Relaxed structures from a DFT study of N2O adsorbed on Ru(0001), with a full layer of H in fcc hollows

They can include metastable forms and reference structures, such as a clean host or a free molecule. Learned potentials proposed many of the starting structures, and made any amorphous part.

A slab (H16N2ORu64), relaxed in r2SCAN+rVV10 with the first 32 atoms held:
83
Lattice="10.788 0 0 -5.394 9.3427 0 0 0 24" pbc="T T F"
Ru 0 1.557 5
Ru 2.697 1.557 5
Ru 5.394 1.557 5
Ru 8.091 1.557 5
Ru -1.349 3.893 5
Ru 1.349 3.893 5
Ru 4.045 3.893 5
Ru 6.743 3.893 5
Ru -2.697 6.229 5
Ru 0 6.229 5
Ru 2.697 6.229 5
Ru 5.394 6.229 5
Ru -4.045 8.564 5
Ru -1.349 8.564 5
Ru 1.349 8.564 5
Ru 4.045 8.564 5
Ru 1.349 0.779 7.126
Ru 4.045 0.779 7.126
Ru 6.743 0.779 7.126
Ru 9.44 0.779 7.126
Ru 0 3.114 7.126
Ru 2.697 3.114 7.126
Ru 5.394 3.114 7.126
Ru 8.091 3.114 7.126
Ru -1.349 5.45 7.126
Ru 1.349 5.45 7.126
Ru 4.045 5.45 7.126
Ru 6.743 5.45 7.126
Ru -2.697 7.786 7.126
Ru 0 7.786 7.126
Ru 2.697 7.786 7.126
Ru 5.394 7.786 7.126
Ru 0.006 1.555 9.233
Ru 2.702 1.554 9.232
Ru 5.399 1.555 9.233
Ru 8.096 1.555 9.231
Ru -1.343 3.89 9.232
Ru 1.354 3.89 9.233
Ru 4.051 3.89 9.232
Ru 6.747 3.89 9.233
Ru -2.692 6.226 9.232
Ru 0.005 6.226 9.232
Ru 2.702 6.226 9.233
Ru 5.399 6.226 9.232
Ru -4.04 8.561 9.233
Ru -1.343 8.562 9.232
Ru 1.354 8.562 9.232
Ru 4.05 8.561 9.233
Ru 1.357 0.776 11.336
Ru 4.054 0.775 11.337
Ru 6.75 0.775 11.337
Ru 9.445 0.776 11.337
Ru 0.008 3.11 11.338
Ru 2.705 3.11 11.337
Ru 5.401 3.11 11.337
Ru 8.098 3.11 11.337
Ru -1.341 5.446 11.337
Ru 1.356 5.446 11.337
Ru 4.053 5.446 11.337
Ru 6.75 5.445 11.337
Ru -2.689 7.781 11.339
Ru 0.008 7.782 11.337
Ru 2.705 7.781 11.338
Ru 5.401 7.78 11.336
H 0.003 0.001 12.36
H -1.338 2.328 12.374
H 1.36 2.335 12.372
H 4.055 2.329 12.374
H 6.752 2.33 12.373
H -2.687 4.665 12.373
H 0.01 4.666 12.373
H 2.708 4.666 12.373
H 5.404 4.668 12.374
H -4.026 7 12.37
H -1.34 7.002 12.374
H 1.358 7.002 12.373
H 4.05 6.997 12.372
H -2.682 9.331 12.369
H 0.011 9.337 12.373
H 2.71 9.337 12.374
O 5.608 7.921 14.931
N 1.434 0.532 15.047
N -4.556 8.92 14.998

A slab (H16N2ORu64), relaxed in rev-vdW-DF2 with the first 32 atoms held:
83
Lattice="10.8452 0 0 -5.4226 9.3922 0 0 0 24.1272" pbc="T T F"
Ru 0 1.565 5.027
Ru 2.711 1.565 5.027
Ru 5.423 1.565 5.027
Ru 8.134 1.565 5.027
Ru -1.356 3.914 5.027
Ru 1.356 3.914 5.027
Ru 4.066 3.914 5.027
Ru 6.779 3.914 5.027
Ru -2.711 6.262 5.027
Ru 0 6.262 5.027
Ru 2.711 6.262 5.027
Ru 5.423 6.262 5.027
Ru -4.066 8.609 5.027
Ru -1.356 8.609 5.027
Ru 1.356 8.609 5.027
Ru 4.066 8.609 5.027
Ru 1.356 0.783 7.164
Ru 4.066 0.783 7.164
Ru 6.779 0.783 7.164
Ru 9.49 0.783 7.164
Ru 0 3.131 7.164
Ru 2.711 3.131 7.164
Ru 5.423 3.131 7.164
Ru 8.134 3.131 7.164
Ru -1.356 5.479 7.164
Ru 1.356 5.479 7.164
Ru 4.066 5.479 7.164
Ru 6.779 5.479 7.164
Ru -2.711 7.827 7.164
Ru 0 7.827 7.164
Ru 2.711 7.827 7.164
Ru 5.423 7.827 7.164
Ru 0.005 1.563 9.281
Ru 2.717 1.563 9.28
Ru 5.428 1.563 9.281
Ru 8.139 1.563 9.28
Ru -1.351 3.911 9.281
Ru 1.361 3.911 9.281
Ru 4.072 3.911 9.28
Ru 6.783 3.911 9.281
Ru -2.706 6.259 9.28
Ru 0.005 6.259 9.281
Ru 2.716 6.259 9.281
Ru 5.428 6.258 9.28
Ru -4.062 8.607 9.281
Ru -1.35 8.607 9.28
Ru 1.361 8.607 9.281
Ru 4.072 8.607 9.281
Ru 1.363 0.78 11.394
Ru 4.074 0.779 11.395
Ru 6.785 0.779 11.396
Ru 9.495 0.78 11.395
Ru 0.007 3.127 11.396
Ru 2.718 3.127 11.396
Ru 5.429 3.127 11.396
Ru 8.141 3.127 11.396
Ru -1.349 5.475 11.396
Ru 1.362 5.475 11.396
Ru 4.074 5.475 11.396
Ru 6.785 5.475 11.395
Ru -2.705 7.823 11.397
Ru 0.007 7.823 11.396
Ru 2.718 7.823 11.396
Ru 5.429 7.822 11.394
H -1.346 2.342 12.441
H 1.366 2.346 12.44
H 4.075 2.342 12.441
H 6.787 2.343 12.44
H -2.702 4.691 12.44
H 0.009 4.691 12.441
H 2.721 4.691 12.44
H 5.432 4.692 12.441
H -4.052 7.038 12.439
H -1.348 7.04 12.441
H 1.365 7.04 12.44
H 4.073 7.037 12.44
H -5.418 9.391 12.431
H -2.699 9.384 12.438
H 0.01 9.387 12.44
H 2.722 9.387 12.441
O 5.726 7.946 15.131
N 1.475 0.56 15.203
N -4.52 8.972 15.176

A slab (H16N2ORu64), relaxed in vdW-DF2 with the first 32 atoms held:
83
Lattice="11.1785 0 0 -5.5893 9.6809 0 0 0 24.8688" pbc="T T F"
Ru 0 1.613 5.181
Ru 2.795 1.613 5.181
Ru 5.589 1.613 5.181
Ru 8.384 1.613 5.181
Ru -1.398 4.034 5.181
Ru 1.398 4.034 5.181
Ru 4.191 4.034 5.181
Ru 6.987 4.034 5.181
Ru -2.795 6.455 5.181
Ru 0 6.455 5.181
Ru 2.795 6.455 5.181
Ru 5.589 6.455 5.181
Ru -4.191 8.874 5.181
Ru -1.398 8.874 5.181
Ru 1.398 8.874 5.181
Ru 4.191 8.874 5.181
Ru 1.398 0.807 7.384
Ru 4.191 0.807 7.384
Ru 6.987 0.807 7.384
Ru 9.782 0.807 7.384
Ru 0 3.227 7.384
Ru 2.795 3.227 7.384
Ru 5.589 3.227 7.384
Ru 8.384 3.227 7.384
Ru -1.398 5.647 7.384
Ru 1.398 5.647 7.384
Ru 4.191 5.647 7.384
Ru 6.987 5.647 7.384
Ru -2.795 8.068 7.384
Ru 0 8.068 7.384
Ru 2.795 8.068 7.384
Ru 5.589 8.068 7.384
Ru 0.006 1.611 9.566
Ru 2.801 1.611 9.565
Ru 5.595 1.611 9.566
Ru 8.389 1.611 9.565
Ru -1.392 4.031 9.566
Ru 1.403 4.031 9.566
Ru 4.198 4.031 9.566
Ru 6.992 4.031 9.566
Ru -2.789 6.451 9.566
Ru 0.006 6.451 9.566
Ru 2.8 6.451 9.566
Ru 5.595 6.451 9.566
Ru -4.186 8.871 9.566
Ru -1.391 8.871 9.565
Ru 1.403 8.871 9.566
Ru 4.197 8.871 9.566
Ru 1.405 0.805 11.744
Ru 4.199 0.804 11.746
Ru 6.993 0.803 11.746
Ru 9.786 0.804 11.747
Ru 0.007 3.224 11.747
Ru 2.801 3.223 11.747
Ru 5.595 3.224 11.747
Ru 8.39 3.223 11.746
Ru -1.391 5.644 11.746
Ru 1.404 5.644 11.746
Ru 4.199 5.644 11.747
Ru 6.993 5.644 11.746
Ru -2.788 8.063 11.748
Ru 0.007 8.064 11.746
Ru 2.802 8.064 11.747
Ru 5.595 8.062 11.744
H 0.004 0.001 12.76
H -1.39 2.416 12.77
H 1.404 2.419 12.768
H 4.198 2.416 12.769
H 6.993 2.417 12.768
H -2.788 4.836 12.768
H 0.006 4.837 12.769
H 2.801 4.837 12.768
H 5.596 4.838 12.769
H -4.179 7.257 12.767
H -1.392 7.258 12.77
H 1.404 7.258 12.768
H 4.195 7.254 12.768
H -2.787 9.673 12.766
H 0.007 9.678 12.768
H 2.803 9.678 12.77
O 5.858 8.235 15.509
N 1.553 0.504 15.614
N -4.661 9.237 15.572
